Relaxed surfaces of In3GaO6 (Ia-3)

Miller indices refer to the conventional cell with roughly a = 10.1 Å. A slab's termination, or an adsorbate's site, needn't be the most stable one. Unless it was free, the lattice is the bulk crystal's, which may come from another functional.

A (111) slab with H added as an adsorbate (Ga12HIn36O72), relaxed in r2SCAN with the first 62 atoms held:
121
Lattice="14.0509 0 0 7.0254 12.1684 0 0 0 22.0894" pbc="T T F"
O 5.472 3.128 5.913
O 8.606 3.174 5.913
O 6.999 5.866 5.913
O 7.221 0.053 6.227
O 3.461 5.888 6.227
O 10.394 6.227 6.227
O 14.285 6.069 6.335
O 12.164 8.931 6.335
O 15.703 9.337 6.335
O 15.752 3.42 6.479
O 9.137 8.985 6.479
O 17.264 11.932 6.479
Ga 7.025 4.056 6.693
In 12.324 6.847 6.686
In 16.011 7.249 6.686
In 13.818 10.241 6.686
In 5.566 1.231 6.827
In 10.202 4.205 6.827
In 5.308 6.732 6.827
In 8.764 1.298 6.985
In 3.767 3.93 6.985
In 8.545 6.941 6.985
Ga 14.18 4.256 7.066
Ga 10.647 9.929 7.066
Ga 17.326 10.152 7.066
In 11.949 0.75 7.213
In 1.7 1.445 7.213
In 7.427 9.973 7.213
O 13.654 1.942 7.301
O 12.307 4.657 7.347
O 17.915 8.33 7.347
O 19.593 10.854 7.301
O 11.93 11.35 7.347
O 8.905 11.541 7.301
O 3.765 1.854 7.773
O 10.563 2.334 7.773
O 6.748 7.981 7.773
O 7.063 2.274 7.949
O 5.464 4.915 7.949
O 8.55 4.979 7.949
O 12.496 7.244 8.787
O 15.58 7.2 8.787
O 14.076 9.893 8.787
O 14.372 4.188 8.981
O 10.491 9.796 8.981
O 17.289 10.353 8.981
O 9.064 0.777 9.324
O 3.166 3.931 9.324
O 8.846 7.461 9.324
O 12.047 0.728 9.355
O 1.632 1.372 9.355
O 7.397 10.069 9.355
In 13.707 2.128 9.6
In 12.533 5.197 9.552
In 17.335 8.255 9.552
In 19.405 10.807 9.6
In 12.285 10.885 9.552
In 9.04 11.402 9.6
Ga 3.513 2.028 9.795
Ga 10.538 2.028 9.795
Ga 7.025 8.112 9.795
Ga 14.051 8.112 9.795
In 7.364 1.928 9.987
In 5.008 4.83 9.983
In 15.819 5.347 10.032
In 8.697 5.413 9.989
In 10.772 7.966 10.028
In 15.551 11.019 10.015
O 6.65 6.162 10.245
O 3.851 0.122 10.285
O 5.394 2.695 10.255
O 9.051 3.313 10.267
O 12.022 3.277 10.292
O 5.2 8.793 10.306
O 10.814 5.863 10.62
O 17.617 6.43 10.616
O 13.72 12.046 10.61
O 14.022 6.326 10.808
O 12.523 9.025 10.807
O 15.604 8.976 10.805
O 8.594 11.287 11.637
O 13.948 1.717 11.681
O 19.586 11.314 11.676
O 3.249 2.195 11.819
O 7.31 8.249 11.82
O 10.564 1.725 11.877
O 16.156 4.859 12.241
O 10.194 7.896 12.248
O 15.786 11.559 12.214
O 7.418 2.094 12.307
O 5.105 4.705 12.312
O 8.5 5.369 12.293
In 5.317 2.628 12.392
In 9.101 3.31 12.41
In 6.623 6.253 12.388
In 12.295 2.871 12.522
Ga 10.776 6.085 12.533
Ga 17.482 6.262 12.531
Ga 13.917 11.985 12.524
In 3.29 0.12 12.605
In 5.512 9.276 12.608
In 17.838 11.987 12.693
Ga 7.133 12.097 12.73
In 15.505 2.812 12.757
In 8.762 9.457 12.785
In 14.297 5.991 12.905
In 12.11 8.976 12.908
In 15.771 9.355 12.901
O 5.32 0.652 13.131
O 10.817 4.304 13.14
O 4.925 7.249 13.13
O 12.404 6.88 13.268
O 15.966 7.278 13.269
O 13.824 10.173 13.267
O 13.851 3.986 13.37
O 17.715 10.011 13.365
O 10.593 10.335 13.371
O 1.538 0.903 13.657
O 7.061 10.367 13.669
O 12.429 0.881 13.795
H 12.562 0.842 14.748

A (111) slab with H added as an adsorbate (Ga12HIn36O72), relaxed in r2SCAN with the first 62 atoms held:
121
Lattice="14.0509 0 0 7.0254 12.1684 0 0 0 22.0894" pbc="T T F"
O 5.472 3.128 5.913
O 8.606 3.174 5.913
O 6.999 5.866 5.913
O 7.221 0.053 6.227
O 3.461 5.888 6.227
O 10.394 6.227 6.227
O 14.285 6.069 6.335
O 12.164 8.931 6.335
O 15.703 9.337 6.335
O 15.752 3.42 6.479
O 9.137 8.985 6.479
O 17.264 11.932 6.479
Ga 7.025 4.056 6.693
In 12.324 6.847 6.686
In 16.011 7.249 6.686
In 13.818 10.241 6.686
In 5.566 1.231 6.827
In 10.202 4.205 6.827
In 5.308 6.732 6.827
In 8.764 1.298 6.985
In 3.767 3.93 6.985
In 8.545 6.941 6.985
Ga 14.18 4.256 7.066
Ga 10.647 9.929 7.066
Ga 17.326 10.152 7.066
In 11.949 0.75 7.213
In 1.7 1.445 7.213
In 7.427 9.973 7.213
O 13.654 1.942 7.301
O 12.307 4.657 7.347
O 17.915 8.33 7.347
O 19.593 10.854 7.301
O 11.93 11.35 7.347
O 8.905 11.541 7.301
O 3.765 1.854 7.773
O 10.563 2.334 7.773
O 6.748 7.981 7.773
O 7.063 2.274 7.949
O 5.464 4.915 7.949
O 8.55 4.979 7.949
O 12.496 7.244 8.787
O 15.58 7.2 8.787
O 14.076 9.893 8.787
O 14.372 4.188 8.981
O 10.491 9.796 8.981
O 17.289 10.353 8.981
O 9.064 0.777 9.324
O 3.166 3.931 9.324
O 8.846 7.461 9.324
O 12.047 0.728 9.355
O 1.632 1.372 9.355
O 7.397 10.069 9.355
In 13.707 2.128 9.6
In 12.533 5.197 9.552
In 17.335 8.255 9.552
In 19.405 10.807 9.6
In 12.285 10.885 9.552
In 9.04 11.402 9.6
Ga 3.513 2.028 9.795
Ga 10.538 2.028 9.795
Ga 7.025 8.112 9.795
Ga 14.051 8.112 9.795
In 8.651 5.384 9.941
In 7.348 1.904 9.974
In 5.009 4.822 9.983
In 15.82 5.344 10.026
In 10.777 7.958 10.034
In 15.573 11.026 10.041
O 3.86 0.129 10.269
O 5.404 2.701 10.269
O 8.98 3.314 10.29
O 12.003 3.29 10.27
O 6.658 6.148 10.264
O 5.215 8.761 10.294
O 10.738 5.851 10.579
O 17.629 6.426 10.6
O 13.73 12.041 10.611
O 12.507 9.01 10.836
O 15.596 8.972 10.81
O 13.997 6.343 10.853
O 14.016 1.815 11.642
O 8.592 11.306 11.648
O 19.583 11.256 11.645
O 10.543 1.721 11.81
O 3.246 2.215 11.804
O 7.372 8.234 11.825
O 16.213 4.863 12.23
O 15.851 11.585 12.201
O 5.132 4.711 12.324
O 8.493 5.33 12.34
O 7.4 2.01 12.361
In 5.292 2.624 12.407
In 9.11 3.183 12.421
Ga 10.322 5.942 12.44
In 6.625 6.271 12.398
O 10.343 7.799 12.431
Ga 17.535 6.283 12.517
Ga 13.971 12.076 12.53
In 3.25 0.144 12.594
In 12.324 2.787 12.598
In 5.525 9.298 12.614
In 15.508 2.833 12.767
In 8.751 9.5 12.795
In 17.926 12.021 12.767
Ga 14.053 0.007 12.906
In 14.444 5.985 12.908
In 12.147 9.112 12.93
In 15.805 9.401 12.906
O 5.287 0.645 13.115
O 10.801 4.29 13.135
O 4.961 7.27 13.135
O 16.061 7.309 13.244
O 13.872 10.266 13.272
O 13.857 4.051 13.379
O 17.733 10.012 13.391
O 10.57 10.35 13.387
O 1.549 0.938 13.679
O 12.483 0.908 13.678
O 12.925 7.264 13.747
O 7.058 10.366 13.696
H 12.774 7.118 14.687

A (111) slab with H added as an adsorbate (Ga12HIn36O72), relaxed in HSE06+D4 with the first 62 atoms held:
121
Lattice="14.0509 0 0 7.0254 12.1684 0 0 0 22.0894" pbc="T T F"
O 5.472 3.128 5.913
O 8.606 3.174 5.913
O 6.999 5.866 5.913
O 7.221 0.053 6.227
O 3.461 5.888 6.227
O 10.394 6.227 6.227
O 14.285 6.069 6.335
O 12.164 8.931 6.335
O 15.703 9.337 6.335
O 15.752 3.42 6.479
O 9.137 8.985 6.479
O 17.264 11.932 6.479
Ga 7.025 4.056 6.693
In 12.324 6.847 6.686
In 16.011 7.249 6.686
In 13.818 10.241 6.686
In 5.566 1.231 6.827
In 10.202 4.205 6.827
In 5.308 6.732 6.827
In 8.764 1.298 6.985
In 3.767 3.93 6.985
In 8.545 6.941 6.985
Ga 14.18 4.256 7.066
Ga 10.647 9.929 7.066
Ga 17.326 10.152 7.066
In 11.949 0.75 7.213
In 1.7 1.445 7.213
In 7.427 9.973 7.213
O 13.654 1.942 7.301
O 12.307 4.657 7.347
O 17.915 8.33 7.347
O 19.593 10.854 7.301
O 11.93 11.35 7.347
O 8.905 11.541 7.301
O 3.765 1.854 7.773
O 10.563 2.334 7.773
O 6.748 7.981 7.773
O 7.063 2.274 7.949
O 5.464 4.915 7.949
O 8.55 4.979 7.949
O 12.496 7.244 8.787
O 15.58 7.2 8.787
O 14.076 9.893 8.787
O 14.372 4.188 8.981
O 10.491 9.796 8.981
O 17.289 10.353 8.981
O 9.064 0.777 9.324
O 3.166 3.931 9.324
O 8.846 7.461 9.324
O 12.047 0.728 9.355
O 1.632 1.372 9.355
O 7.397 10.069 9.355
In 13.707 2.128 9.6
In 12.533 5.197 9.552
In 17.335 8.255 9.552
In 19.405 10.807 9.6
In 12.285 10.885 9.552
In 9.04 11.402 9.6
Ga 3.513 2.028 9.795
Ga 10.538 2.028 9.795
Ga 7.025 8.112 9.795
Ga 14.051 8.112 9.795
In 7.373 1.932 9.97
In 5.007 4.819 9.966
In 15.822 5.348 10
In 8.688 5.421 9.971
In 10.773 7.963 9.995
In 15.548 11.021 9.982
O 5.397 2.688 10.227
O 9.054 3.322 10.233
O 6.641 6.163 10.218
O 3.849 0.111 10.28
O 12.036 3.28 10.284
O 5.191 8.804 10.302
O 10.813 5.865 10.584
O 17.616 6.428 10.58
O 13.723 12.045 10.576
O 14.026 6.324 10.782
O 12.519 9.023 10.782
O 15.605 8.981 10.779
O 8.601 11.279 11.614
O 13.944 1.708 11.663
O 19.586 11.32 11.658
O 10.557 1.729 11.839
O 3.257 2.193 11.799
O 7.306 8.241 11.799
O 16.157 4.86 12.2
O 8.475 5.362 12.246
O 10.198 7.889 12.21
O 15.781 11.559 12.176
O 7.424 2.127 12.259
In 5.329 2.622 12.347
O 5.117 4.689 12.268
In 6.609 6.246 12.342
In 9.1 3.327 12.356
In 12.288 2.866 12.491
Ga 10.798 6.09 12.485
Ga 17.471 6.268 12.484
Ga 13.912 11.957 12.477
In 3.299 0.117 12.569
In 5.511 9.273 12.573
In 17.83 11.991 12.639
In 15.505 2.806 12.704
In 8.764 9.449 12.736
Ga 7.147 12.087 12.683
In 14.302 5.984 12.856
In 12.107 8.971 12.861
In 15.774 9.353 12.854
O 5.333 0.65 13.078
O 10.812 4.311 13.083
O 4.921 7.241 13.078
O 12.42 6.886 13.214
O 15.952 7.28 13.214
O 13.828 10.15 13.213
O 13.856 3.986 13.295
O 17.708 10.013 13.288
O 10.596 10.325 13.303
O 1.548 0.904 13.601
O 7.067 10.357 13.613
O 12.371 0.912 13.764
H 12.495 0.88 14.716
